Relaxed point defects in Al3PS5Cu2Zn (P-4)

Each is one defect in a periodic cell, named by the atoms that it adds and removes. Nearby atoms may have rearranged, and its site needn't be the most stable one. Unless it was free, the lattice is the bulk crystal's, which may come from another functional.

Al in place of one S atom (Al25Cu16P8S39Zn8, charge +2, atomic moments summing to 0.4 μB), relaxed in r2SCAN:
96
Lattice="7.5485 7.5485 0 -7.5485 7.5485 0 0 0 15.9485" pbc="T T T"
S 3.79 5.6 1.262
S -3.76 5.672 1.265
S 3.779 9.431 1.319
P -0.048 1.883 1.387
P -0.024 5.64 1.358
P 0.149 9.431 1.367
P -0.027 13.193 1.359
Al -3.697 9.436 1.679
Cu -3.781 3.798 2.604
Cu 3.768 7.496 2.586
Al 0.06 7.533 2.721
Al 7.506 7.53 2.743
Al 0.06 11.314 2.735
Al -0.043 3.769 2.757
Cu 3.775 4.066 2.88
Cu -3.775 7.24 2.859
S -1.925 3.754 4.007
S 1.862 3.762 4.033
S -5.686 7.528 4.025
S 1.922 7.502 4.003
S 5.622 7.546 3.999
S -1.868 7.59 3.983
S -1.867 11.253 3.991
S 1.921 11.34 4.011
Cu -1.897 5.676 5.299
Al 1.86 5.662 5.337
Cu 1.865 9.419 5.304
Al 5.651 9.424 5.303
Cu -1.898 13.172 5.296
Al 1.86 13.18 5.336
Cu 1.835 1.868 5.359
Al -1.875 9.42 5.367
S -0.064 1.882 6.618
S -3.811 5.648 6.58
S 0 5.649 6.603
S 3.738 5.634 6.582
S -3.763 9.427 6.579
S -0.023 9.424 6.619
S 3.786 9.425 6.569
S -0.001 13.179 6.598
Zn 3.774 7.542 7.947
Zn -0.015 3.764 7.999
Zn -3.782 7.534 7.96
Zn -0.006 7.529 7.986
Zn 7.529 7.529 7.96
Zn -3.785 11.306 7.99
Zn -0.001 11.311 8.005
Zn 3.772 11.299 7.97
S 1.878 3.744 9.348
S -1.898 7.499 9.316
S 5.652 7.496 9.312
S -5.673 7.572 9.301
S 1.892 7.573 9.308
S 1.892 11.3 9.35
S -1.901 3.781 9.354
S -1.894 11.325 9.351
Cu -5.656 5.687 10.628
Al -1.893 5.654 10.623
Cu 1.886 5.679 10.619
Al -5.674 9.415 10.61
Cu -1.885 9.394 10.627
Al 1.896 9.421 10.611
Cu 5.657 9.393 10.624
Al -1.887 13.201 10.616
S 0.014 1.896 11.916
S -3.753 5.648 11.923
S -0.015 5.622 11.913
S 3.794 5.623 11.903
S 0.03 9.444 11.91
S 3.754 9.444 11.913
S -3.802 9.451 11.895
S -0.017 13.181 11.914
Al 0.023 7.534 13.133
Al 3.781 7.529 13.124
Al -3.772 7.563 13.137
Al -0.005 15.089 13.146
Cu -3.765 3.77 13.27
Cu 0.005 3.761 13.296
Cu -3.776 11.314 13.266
Cu 0.016 11.318 13.285
P -5.654 7.512 14.546
P 1.908 7.505 14.533
P -1.876 7.565 14.527
P 5.654 7.57 14.537
S -1.892 3.753 14.606
S 1.907 3.756 14.608
S -1.887 11.304 14.582
S 1.909 11.325 14.601
Al 1.766 1.9 15.882
Al -1.899 5.625 15.874
Al 1.894 5.602 15.919
Al -1.685 9.475 15.876
Al 2 9.452 15.875
Al 5.607 9.468 15.935
Al -1.897 13.17 15.869
Al 1.894 13.156 15.924

Al in place of one S atom (Al25Cu16P8S39Zn8, charge -2, atomic moments summing to 0.5 μB), loosely relaxed in r2SCAN:
96
Lattice="7.5485 7.5485 0 -7.5485 7.5485 0 0 0 15.9485" pbc="T T T"
Al -1.911 1.941 0.034
Al 1.909 13.157 0.01
Cu -3.571 11.095 0.183
Al -5.332 9.351 0.352
Al -2.25 9.131 0.558
S 3.793 5.751 1.167
S -3.776 5.598 1.318
S 3.758 9.424 1.304
P -0.003 1.859 1.369
P -0.032 5.635 1.388
P 0.052 9.375 1.381
P -0.029 13.186 1.381
Cu -3.811 7.757 2.121
Al -3.833 10.082 2.304
Al 0.004 3.723 2.743
Cu 3.795 7.555 2.656
Al -0.032 11.259 2.724
Cu 3.758 11.283 2.666
Al 0.031 7.524 2.783
Al 0.006 15.084 2.753
S -1.899 3.716 4.019
S 1.9 3.762 4.01
S -5.644 7.441 4.004
S 1.94 7.479 4.038
S 5.652 7.519 4.035
S -1.923 11.223 4.014
S 1.865 11.297 4.015
S -1.82 7.481 4.095
Al 1.872 5.609 5.309
Cu -5.685 9.371 5.272
Al -1.836 9.366 5.307
Cu 1.86 9.394 5.323
Al 5.685 9.401 5.294
Cu -1.875 13.135 5.312
Al 1.845 13.161 5.298
Cu -1.845 5.586 5.37
S -0.025 1.859 6.625
S -3.82 5.618 6.588
S 3.746 5.625 6.593
S -3.74 9.41 6.562
S 3.81 9.412 6.577
S 0.017 13.167 6.641
S 0.056 5.618 6.669
S -0.02 9.412 6.664
Zn -3.786 7.528 7.926
Zn 3.769 7.527 7.945
Zn 0.016 3.732 8.017
Zn -0.01 7.515 8.002
Zn -3.766 11.282 7.964
Zn -0.013 11.301 8.022
Zn 3.773 11.292 7.971
Zn 0.001 15.066 7.978
S -1.921 7.507 9.324
S 5.648 7.495 9.318
S -5.648 7.59 9.319
S 1.896 7.581 9.327
S 1.913 3.732 9.371
S -1.896 3.796 9.364
S -1.905 11.336 9.383
S 1.895 11.286 9.367
Cu -5.64 5.689 10.631
Cu 1.89 5.678 10.642
Al 1.886 9.417 10.649
Cu 5.66 9.398 10.631
Al -1.907 5.674 10.65
Al 5.655 5.669 10.66
Al -5.635 9.418 10.667
Cu -1.93 9.395 10.667
S 0.026 1.914 11.91
S 3.788 5.646 11.932
S -3.758 5.662 11.948
S -0.037 5.691 11.913
S 0.011 9.455 11.913
S 3.752 9.458 11.92
S -0.003 13.249 11.902
S -3.806 9.451 11.989
Al -7.508 7.587 13.21
Al -0.046 7.58 13.22
Al 3.769 7.551 13.169
Cu 0.069 11.357 13.238
Cu -0.047 3.814 13.262
Al -3.781 7.546 13.262
Cu 3.769 11.326 13.312
Cu 3.749 3.811 13.479
P 1.878 7.536 14.533
P 5.664 7.643 14.52
S -1.903 3.767 14.628
S 1.785 3.771 14.627
P -5.658 7.542 14.627
P -1.904 7.591 14.628
S 1.894 11.314 14.63
S -1.8 11.411 14.553
Al 5.681 5.684 15.826
Al -1.935 5.63 15.922
Al 1.872 5.611 15.903
Al 1.91 9.445 15.937

Al in place of one Cu atom (Al25Cu15P8S40Zn8, charge +2), loosely relaxed in r2SCAN:
96
Lattice="7.5485 7.5485 0 -7.5485 7.5485 0 0 0 15.9485" pbc="T T T"
Al -5.613 5.62 0.01
Al 5.615 9.48 0.012
S 3.789 5.62 1.339
S -3.764 5.67 1.329
S 3.765 9.427 1.329
S -3.786 9.476 1.337
P 0.017 1.883 1.377
P -0.04 5.666 1.382
P 0.043 9.437 1.38
P -0.016 13.209 1.375
Cu -3.775 3.774 2.648
Al 3.774 3.773 2.647
Al -0.055 3.77 2.726
Cu -3.777 7.544 2.658
Cu 3.778 7.55 2.654
Al 0.055 11.327 2.73
Al -7.546 7.546 2.768
Al 0 7.552 2.773
S -1.897 3.754 4.016
S 1.939 3.797 3.994
S -5.646 7.521 4.009
S 1.909 7.525 4.008
S -1.909 7.571 4.007
S 5.649 7.578 4.007
S -1.941 11.302 3.994
S 1.898 11.343 4.018
Al -1.884 1.891 5.327
Cu -1.869 5.663 5.319
Cu 5.676 5.694 5.323
Cu -5.678 9.408 5.323
Cu 1.868 9.432 5.319
Al 1.883 13.206 5.327
Al 1.894 5.723 5.369
Al -1.893 9.374 5.366
S -0.025 1.898 6.605
S 0.034 5.649 6.61
S 3.766 5.65 6.595
S -3.793 5.657 6.587
S -3.765 9.446 6.593
S -0.035 9.447 6.61
S 3.793 9.44 6.586
S 0.024 13.199 6.605
Zn 0 0 7.968
Zn -3.774 3.774 7.99
Zn -0.004 3.768 8.008
Zn -3.784 7.536 7.971
Zn 0.001 7.547 7.984
Zn 3.784 7.56 7.971
Zn -3.773 11.322 8.013
Zn 0.005 11.328 8.008
S -1.891 7.506 9.318
S 5.667 7.511 9.321
S -5.667 7.587 9.322
S 1.892 7.59 9.319
S -1.89 3.794 9.363
S 1.883 3.759 9.363
S -1.881 11.338 9.364
S 1.891 11.302 9.365
Al 1.881 1.882 10.632
Cu -5.662 5.691 10.641
Al -1.887 5.665 10.637
Cu 1.879 5.697 10.639
Al 5.667 5.667 10.632
Cu -1.879 9.399 10.638
Al 1.89 9.43 10.638
Cu 5.664 9.406 10.64
S 0.02 1.904 11.94
S -3.753 5.642 11.929
S -0.021 5.646 11.941
S 3.795 5.644 11.918
S -3.795 9.452 11.917
S 0.023 9.454 11.937
S 3.757 9.455 11.93
S -0.02 13.192 11.938
Al 3.772 7.544 13.146
Al -3.771 7.552 13.147
Al -7.548 7.547 13.173
Al 0.001 7.551 13.173
Cu -3.775 3.775 13.301
Cu -0.006 3.774 13.318
Cu 3.775 3.774 13.269
Cu 0.007 11.323 13.319
S -1.896 3.762 14.632
S 1.906 3.788 14.615
P -5.644 7.526 14.564
P 1.901 7.518 14.568
P -1.9 7.575 14.569
P 5.644 7.576 14.563
S -1.904 11.31 14.616
S 1.896 11.335 14.635
Al 1.866 1.925 15.878
Al -1.948 5.627 15.916
Al 1.852 5.614 15.929
Al -1.85 9.482 15.928
Al 1.95 9.467 15.914
Al -1.865 13.175 15.876

Al in place of one Cu atom (Al25Cu15P8S40Zn8, charge +1, atomic moments summing to 0.3 μB), loosely relaxed in r2SCAN:
96
Lattice="7.5485 7.5485 0 -7.5485 7.5485 0 0 0 15.9485" pbc="T T T"
Al 5.601 9.474 0.003
Al -1.92 13.115 0
Al 1.916 13.171 0.018
Al -1.907 9.566 0.07
S -3.771 5.647 1.319
S 3.699 5.735 1.302
S -3.874 9.369 1.317
S 3.755 9.455 1.319
P -0.002 1.882 1.37
P -0.058 5.66 1.384
P 0.04 9.427 1.386
P -0.024 13.218 1.378
Al -3.446 11.326 2.419
Cu -3.764 3.777 2.67
Al 0.026 3.764 2.733
Cu -3.794 7.484 2.684
Cu 3.761 7.617 2.68
Al -0.033 11.325 2.724
Al -7.545 7.545 2.762
Al 0 7.549 2.769
S 2.091 3.806 3.872
S -1.854 3.751 4.005
S -5.657 7.53 4.026
S 1.897 7.525 4.023
S -1.907 7.572 4.022
S 5.648 7.577 4.013
S 1.871 11.344 3.996
S -1.892 11.301 4.139
Al -1.867 1.896 5.317
Cu 1.895 1.926 5.275
Cu -1.859 5.655 5.321
Al 1.925 5.661 5.306
Cu 1.872 9.449 5.316
Al 1.882 13.195 5.31
Cu 5.691 5.727 5.383
Al -1.875 9.365 5.403
S -0.002 1.908 6.59
S -3.794 5.648 6.579
S 0.068 5.629 6.585
S 3.758 5.647 6.605
S -3.769 9.43 6.602
S -0.011 9.42 6.64
S 3.805 9.444 6.579
S 0.053 13.204 6.633
Zn 0.017 0.019 7.964
Zn -3.768 3.771 7.986
Zn 0.005 3.769 8.002
Zn -3.786 7.526 7.969
Zn 0.019 7.513 7.98
Zn 3.783 7.561 7.961
Zn -3.78 11.309 8.007
Zn 0.001 11.318 8.009
S -1.886 7.496 9.314
S 5.671 7.513 9.314
S -5.662 7.583 9.332
S 1.902 7.584 9.327
S -1.882 3.789 9.362
S 1.882 3.752 9.375
S -1.89 11.339 9.365
S 1.893 11.3 9.362
Cu -5.659 5.684 10.646
Al -1.89 5.661 10.639
Cu 1.868 5.692 10.648
Al 5.66 5.67 10.631
Al -5.671 9.423 10.645
Cu -1.886 9.392 10.632
Al 1.89 9.428 10.64
Cu 5.658 9.402 10.644
S 0.012 1.902 11.945
S -3.751 5.652 11.937
S -0.035 5.656 11.948
S 3.79 5.652 11.917
S -3.798 9.447 11.92
S 3.751 9.447 11.939
S 0.017 9.457 11.926
S -0.027 13.192 11.928
Al 3.777 7.542 13.171
Al 7.523 7.539 13.179
Al -3.771 7.557 13.173
Al -0.034 7.568 13.185
Cu -0.014 3.778 13.324
Cu 3.762 3.776 13.262
Cu -0.001 11.325 13.309
Cu 3.759 11.325 13.305
P -5.67 7.511 14.549
P 1.876 7.536 14.545
S -1.908 3.77 14.632
S 1.895 3.789 14.618
P 5.644 7.542 14.591
P -1.912 7.627 14.602
S -1.917 11.313 14.594
S 1.881 11.336 14.636
Al 1.833 1.904 15.865
Al -1.957 5.647 15.909
Al 1.814 5.641 15.912
Al 1.931 9.465 15.919

Al in place of one Zn atom (Al25Cu16P8S40Zn7, charge +1), loosely relaxed in r2SCAN:
96
Lattice="7.5485 7.5485 0 -7.5485 7.5485 0 0 0 15.9485" pbc="T T T"
Al -1.925 1.934 0.022
Al 1.922 5.612 0.02
Al -1.92 9.484 0.02
Al 1.925 13.163 0.02
S -3.763 5.648 1.324
S 3.784 5.644 1.32
S 3.764 9.448 1.326
S -3.781 9.451 1.322
P 0.026 1.899 1.375
P -0.027 5.659 1.377
P 0.03 9.439 1.375
P -0.025 13.196 1.374
Cu 3.77 7.544 2.619
Cu -3.769 7.551 2.619
Cu 3.774 3.774 2.665
Al -7.547 7.548 2.738
Cu 3.773 11.323 2.664
Al 0.007 3.776 2.766
Al 0 7.549 2.76
Al -0.005 11.32 2.766
S -1.891 3.747 4.027
S 1.898 3.777 4.033
S -5.646 7.536 4.002
S 1.906 7.523 4.013
S -1.906 7.573 4.014
S 5.649 7.562 4.002
S -1.896 11.318 4.033
S 1.89 11.349 4.031
Cu 1.86 1.87 5.332
Al -5.638 5.678 5.282
Cu -1.855 5.666 5.316
Al 1.881 5.656 5.3
Al -1.876 9.44 5.301
Cu 1.856 9.429 5.319
Al 5.644 9.42 5.281
Cu -1.862 13.226 5.329
S 0.042 5.647 6.623
S -3.791 5.654 6.582
S 3.752 5.655 6.589
S -3.751 9.44 6.585
S 3.796 9.441 6.58
S -0.039 9.453 6.627
S -0.047 1.836 6.662
S 0.049 13.252 6.652
Zn -3.751 7.544 7.924
Zn 3.75 7.553 7.925
Zn -3.773 3.773 7.972
Zn 0.007 3.798 8.02
Zn 0.002 7.548 7.97
Zn -3.773 11.321 7.973
Zn -0.006 11.3 8.025
Al 0.002 15.089 7.968
S -1.899 7.504 9.316
S 5.711 7.503 9.283
S -5.711 7.599 9.286
S 1.9 7.59 9.319
S -1.891 3.798 9.355
S 1.896 3.751 9.363
S -1.896 11.344 9.366
S 1.893 11.297 9.356
Cu -5.679 5.685 10.625
Al -1.892 5.67 10.645
Cu 1.883 5.693 10.636
Cu -1.882 9.4 10.636
Al 1.893 9.426 10.646
Cu 5.677 9.414 10.627
Al 1.875 1.906 10.664
Al -1.87 13.193 10.66
S 0.014 1.9 11.94
S -3.772 5.649 11.911
S -0.022 5.642 11.929
S 3.802 5.654 11.913
S -3.797 9.44 11.917
S 3.771 9.445 11.915
S 0.024 9.455 11.929
S -0.012 13.194 11.94
Al -7.547 7.547 13.204
Al -3.77 7.542 13.176
Al 0 7.549 13.182
Al 3.771 7.551 13.177
Cu -3.775 3.775 13.291
Cu -0.004 3.778 13.334
Cu 3.774 3.774 13.292
Cu 0.004 11.317 13.337
S -1.902 3.763 14.627
S 1.899 3.783 14.623
P -5.647 7.525 14.569
P 1.89 7.519 14.568
P -1.89 7.577 14.569
P 5.649 7.575 14.568
S -1.899 11.312 14.623
S 1.903 11.333 14.628
Al -1.935 5.627 15.925
Al 5.613 5.625 15.924
Al -5.61 9.472 15.927
Al 1.938 9.468 15.925

One Cu vacancy (Al48Cu31P16S80Zn16, charge -1), relaxed in r2SCAN:
191
Lattice="15.0969 0 0 0 15.0969 0 0 0 15.9485" pbc="T T T"
Al 5.624 1.932 0.023
Al 9.474 5.617 0.023
Al 5.627 9.474 0.018
Al 13.18 9.473 0.017
Al 1.918 13.173 0.017
Al 9.471 13.171 0.018
S 3.76 1.89 1.314
S 11.319 1.895 1.312
S 3.779 5.653 1.312
S 11.338 5.658 1.314
S 3.763 9.438 1.314
S 11.312 9.446 1.315
S 3.786 13.198 1.315
S 11.335 13.206 1.314
P 0.029 1.889 1.378
P 7.578 1.895 1.375
P 7.521 5.654 1.375
P 15.07 5.66 1.377
P 0.03 9.441 1.378
P 7.575 9.445 1.377
P 7.523 13.201 1.377
P 15.069 13.204 1.378
Cu 3.777 0 2.624
Cu 11.324 0.008 2.624
Cu 3.773 3.772 2.639
Cu 11.324 3.775 2.639
Cu 3.774 7.54 2.624
Cu 11.322 7.547 2.624
Cu 3.773 11.316 2.644
Cu 11.324 11.328 2.644
Al 0.001 0.003 2.756
Al 7.55 0.001 2.754
Al 0.001 3.775 2.76
Al 7.549 3.774 2.768
Al 0.001 7.545 2.755
Al 7.548 7.547 2.754
Al 0 11.323 2.768
Al 7.549 11.323 2.772
S 5.651 0.025 4.01
S 13.196 0.028 4.012
S 1.9 3.793 4.015
S 5.648 3.752 4.016
S 9.449 3.796 4.017
S 13.197 3.755 4.015
S 1.903 7.521 4.012
S 9.448 7.524 4.011
S 5.648 7.572 4.01
S 13.194 7.57 4.011
S 1.901 11.34 4.019
S 5.647 11.302 4.017
S 9.451 11.343 4.017
S 13.197 11.306 4.019
S 1.904 15.076 4.011
S 9.45 15.074 4.011
Cu 1.853 1.886 5.318
Al 5.668 1.89 5.31
Cu 9.406 1.886 5.316
Al 13.217 1.894 5.31
Al 1.88 5.655 5.309
Cu 5.69 5.662 5.316
Al 9.43 5.659 5.311
Cu 13.244 5.662 5.317
Cu 1.853 9.427 5.316
Al 5.671 9.436 5.308
Cu 9.403 9.43 5.315
Al 13.221 9.436 5.304
Al 1.877 13.209 5.305
Cu 5.694 13.215 5.315
Al 9.427 13.209 5.308
Cu 13.244 13.219 5.315
S 3.797 1.896 6.584
S 7.508 1.893 6.627
S 11.345 1.896 6.586
S 15.053 1.892 6.63
S 0.045 5.656 6.63
S 3.752 5.652 6.586
S 7.59 5.655 6.626
S 11.301 5.653 6.584
S 3.797 9.442 6.579
S 7.506 9.44 6.629
S 11.346 9.445 6.576
S 15.054 9.441 6.628
S 0.044 13.204 6.628
S 3.752 13.201 6.576
S 7.591 13.206 6.629
S 11.3 13.204 6.579
Zn 11.324 0 7.948
Zn 3.774 7.549 7.948
Zn 11.324 7.55 7.945
Zn 3.773 15.095 7.945
Zn 0.002 0 7.989
Zn 7.549 0.002 7.986
Zn 0 3.774 8.015
Zn 3.763 3.773 7.993
Zn 7.549 3.774 8.007
Zn 11.334 3.775 7.993
Zn 7.548 7.546 7.986
Zn 15.095 7.549 7.989
Zn 0 11.323 8.004
Zn 3.774 11.323 7.971
Zn 7.549 11.323 8.005
Zn 11.323 11.323 7.971
S 1.903 0.034 9.316
S 9.444 0.046 9.329
S 5.654 7.503 9.329
S 13.194 7.515 9.316
S 1.898 7.591 9.322
S 9.442 7.592 9.326
S 5.655 15.053 9.326
S 13.2 15.054 9.322
S 1.891 3.741 9.377
S 5.655 3.794 9.37
S 9.443 3.754 9.37
S 13.207 3.807 9.378
S 1.896 11.299 9.363
S 5.655 11.343 9.368
S 9.443 11.302 9.368
S 13.201 11.347 9.363
Cu 5.658 1.854 10.642
Cu 13.244 1.858 10.648
Cu 1.855 5.69 10.649
Cu 9.439 5.694 10.642
Al 1.884 9.427 10.642
Cu 5.663 9.403 10.637
Al 9.443 9.43 10.644
Cu 13.22 9.405 10.633
Cu 1.878 13.24 10.633
Al 5.654 13.215 10.644
Cu 9.435 13.243 10.638
Al 13.214 13.218 10.642
Al 1.858 1.862 10.662
Al 9.45 1.884 10.652
Al 5.647 5.664 10.652
Al 13.24 5.687 10.662
S 0.035 1.893 11.94
S 3.749 1.9 11.928
S 7.575 1.902 11.937
S 11.313 1.916 11.936
S 3.784 5.633 11.938
S 7.522 5.647 11.937
S 11.349 5.648 11.928
S 15.064 5.655 11.94
S 3.751 9.443 11.93
S 0.025 9.459 11.939
S 7.574 9.451 11.936
S 11.306 9.453 11.933
S 3.792 13.193 11.933
S 7.524 13.195 11.937
S 11.346 13.202 11.93
S 15.073 13.187 11.939
Al 0.009 0.022 13.159
Al 3.764 0.006 13.176
Al 7.549 0.001 13.19
Al 11.34 0.011 13.176
Al 3.758 7.537 13.176
Al 7.549 7.548 13.191
Al 11.335 7.543 13.176
Al 15.089 7.527 13.159
Cu 3.729 3.758 13.345
Cu 7.549 3.774 13.331
Cu 11.368 3.789 13.344
Cu 0.001 11.323 13.326
Cu 3.769 11.314 13.301
Cu 7.549 11.323 13.325
Cu 11.329 11.33 13.301
P 5.651 0.028 14.566
P 13.218 0.041 14.568
S 1.839 3.781 14.62
S 5.649 3.762 14.632
S 9.449 3.786 14.632
S 13.259 3.768 14.619
P 1.879 7.508 14.568
P 9.447 7.521 14.566
P 5.648 7.572 14.562
P 13.21 7.568 14.574
S 1.894 11.331 14.637
S 5.651 11.311 14.632
S 9.447 11.335 14.632
S 13.204 11.314 14.637
P 1.888 15.077 14.573
P 9.45 15.073 14.563
Al 9.489 1.922 15.926
Al 1.929 1.959 15.905
Al 13.184 1.976 15.946
Al 1.915 5.573 15.946
Al 5.61 5.627 15.926
Al 13.169 5.59 15.905
Al 1.93 9.454 15.917
Al 9.481 9.466 15.923
Al 5.616 13.18 15.923
Al 13.169 13.191 15.917

Cu in place of one Zn atom (Al48Cu33P16S80Zn15, charge -1), relaxed in r2SCAN:
192
Lattice="15.0969 0 0 0 15.0969 0 0 0 15.9485" pbc="T T T"
Al 5.632 1.93 0.02
Al 13.183 1.931 0.022
Al 1.916 5.619 0.021
Al 9.462 5.618 0.022
Al 5.632 9.478 0.022
Al 13.182 9.48 0.023
Al 1.916 13.168 0.022
Al 9.464 13.166 0.023
S 3.765 1.895 1.312
S 11.312 1.894 1.311
S 3.783 5.653 1.312
S 11.332 5.653 1.312
S 3.764 9.444 1.312
S 11.313 9.444 1.314
S 3.783 13.202 1.313
S 11.332 13.201 1.314
P 0.026 1.899 1.385
P 7.577 1.897 1.382
P 7.521 5.649 1.384
P 15.067 5.652 1.381
P 0.027 9.443 1.383
P 7.578 9.444 1.382
P 7.52 13.203 1.382
P 15.067 13.201 1.381
Cu 3.776 0.001 2.628
Cu 11.322 0.001 2.627
Cu 11.322 3.773 2.645
Cu 3.771 7.548 2.628
Cu 11.323 7.547 2.627
Cu 3.773 11.322 2.646
Cu 11.321 11.323 2.646
Cu 3.773 3.774 2.652
Al 0.003 0.001 2.762
Al 7.541 0.003 2.765
Al 0.011 3.778 2.788
Al 7.537 3.771 2.788
Al 0.007 7.545 2.764
Al 7.546 7.548 2.762
Al 0.003 11.323 2.776
Al 7.545 11.323 2.776
S 5.647 0.024 4.009
S 13.194 0.026 4.01
S 1.905 3.797 4.024
S 5.643 3.752 4.024
S 9.452 3.795 4.017
S 13.193 3.753 4.016
S 1.901 7.525 4.009
S 9.45 7.522 4.01
S 5.647 7.578 4.006
S 13.195 7.572 4.007
S 1.902 11.34 4.02
S 5.645 11.306 4.019
S 9.449 11.342 4.019
S 13.195 11.304 4.018
S 1.901 15.068 4.007
S 9.45 15.074 4.008
Cu 1.871 1.878 5.321
Al 5.627 1.888 5.338
Cu 9.398 1.884 5.318
Al 13.224 1.892 5.316
Al 1.921 5.661 5.338
Cu 5.678 5.672 5.319
Al 9.422 5.657 5.316
Cu 13.247 5.664 5.317
Cu 1.858 9.427 5.317
Al 5.66 9.436 5.31
Cu 9.401 9.429 5.317
Al 13.221 9.436 5.307
Al 1.888 13.21 5.311
Cu 5.69 13.219 5.317
Al 9.425 13.21 5.307
Cu 13.244 13.216 5.316
S 3.787 1.923 6.592
S 7.501 1.896 6.621
S 11.342 1.898 6.578
S 15.057 1.896 6.622
S 3.762 5.629 6.59
S 0.047 5.653 6.621
S 7.588 5.653 6.622
S 11.304 5.651 6.579
S 3.797 9.435 6.588
S 7.503 9.442 6.627
S 11.345 9.441 6.58
S 15.053 9.442 6.627
S 0.045 13.204 6.626
S 3.752 13.211 6.588
S 7.592 13.203 6.627
S 11.3 13.204 6.58
Zn 11.322 0.006 7.944
Zn 3.773 0.059 7.926
Zn 3.775 7.492 7.926
Zn 11.323 7.543 7.945
Zn 0.012 0.009 7.974
Zn 7.539 0.012 7.972
Zn 0.057 3.776 8.023
Cu 3.772 3.78 7.973
Zn 7.49 3.773 8.023
Zn 11.322 3.774 7.987
Zn 0.009 7.536 7.973
Zn 7.536 7.539 7.974
Zn 0.006 11.323 8.004
Zn 3.774 11.323 7.959
Zn 7.542 11.323 8.004
Zn 11.323 11.322 7.973
S 1.895 0.046 9.326
S 9.441 0.043 9.321
S 5.653 7.503 9.326
S 13.203 7.505 9.321
S 1.895 7.586 9.326
S 9.441 7.59 9.321
S 5.653 15.059 9.326
S 13.203 15.055 9.32
S 1.921 3.764 9.357
S 5.625 3.786 9.356
S 9.434 3.753 9.359
S 13.209 3.795 9.359
S 1.898 11.307 9.368
S 5.65 11.339 9.368
S 9.442 11.303 9.367
S 13.203 11.343 9.367
Al 1.886 1.921 10.607
Cu 5.667 1.872 10.631
Al 9.435 1.888 10.634
Cu 13.218 1.858 10.635
Al 5.661 5.628 10.607
Cu 1.874 5.677 10.632
Cu 9.425 5.69 10.635
Al 13.209 5.66 10.634
Al 1.891 9.423 10.628
Cu 5.664 9.398 10.635
Al 9.435 9.426 10.637
Cu 13.216 9.401 10.636
Cu 1.883 13.248 10.635
Al 5.657 13.223 10.628
Cu 9.429 13.244 10.636
Al 13.21 13.22 10.637
S 0.025 1.901 11.94
S 3.749 1.906 11.924
S 7.578 1.901 11.941
S 11.303 1.903 11.927
S 3.797 5.644 11.922
S 7.522 5.648 11.94
S 11.341 5.646 11.927
S 15.064 5.648 11.943
S 11.301 9.45 11.929
S 0.028 9.45 11.938
S 3.751 9.452 11.931
S 7.574 9.45 11.94
S 3.797 13.194 11.931
S 7.52 13.195 11.939
S 11.344 13.196 11.928
S 15.071 13.196 11.941
Al 0.003 0.007 13.185
Al 3.77 0.011 13.16
Al 7.548 0.003 13.187
Al 11.322 0.004 13.171
Al 0 7.546 13.188
Al 3.778 7.537 13.159
Al 7.545 7.542 13.184
Al 11.322 7.545 13.171
Cu -0.002 3.772 13.323
Cu 3.772 3.775 13.296
Cu 7.545 3.775 13.322
Cu 11.32 3.774 13.302
Cu -0.001 11.323 13.323
Cu 3.773 11.323 13.303
Cu 7.546 11.323 13.323
Cu 11.321 11.323 13.302
P 5.648 0.026 14.563
P 13.201 0.027 14.565
S 1.894 3.783 14.635
S 5.65 3.765 14.635
S 9.442 3.784 14.634
S 13.199 3.765 14.634
P 1.901 7.523 14.563
P 9.443 7.522 14.566
P 5.65 7.578 14.567
P 13.2 7.578 14.567
S 1.894 11.333 14.635
S 5.652 11.313 14.635
S 9.444 11.332 14.633
S 13.199 11.314 14.633
P 1.897 15.068 14.567
P 9.444 15.067 14.568
Al 1.929 1.916 15.927
Al 9.477 1.917 15.926
Al 5.618 5.633 15.927
Al 13.168 5.632 15.925
Al 1.93 9.463 15.926
Al 9.479 9.464 15.926
Al 5.617 13.183 15.926
Al 13.166 13.182 15.925
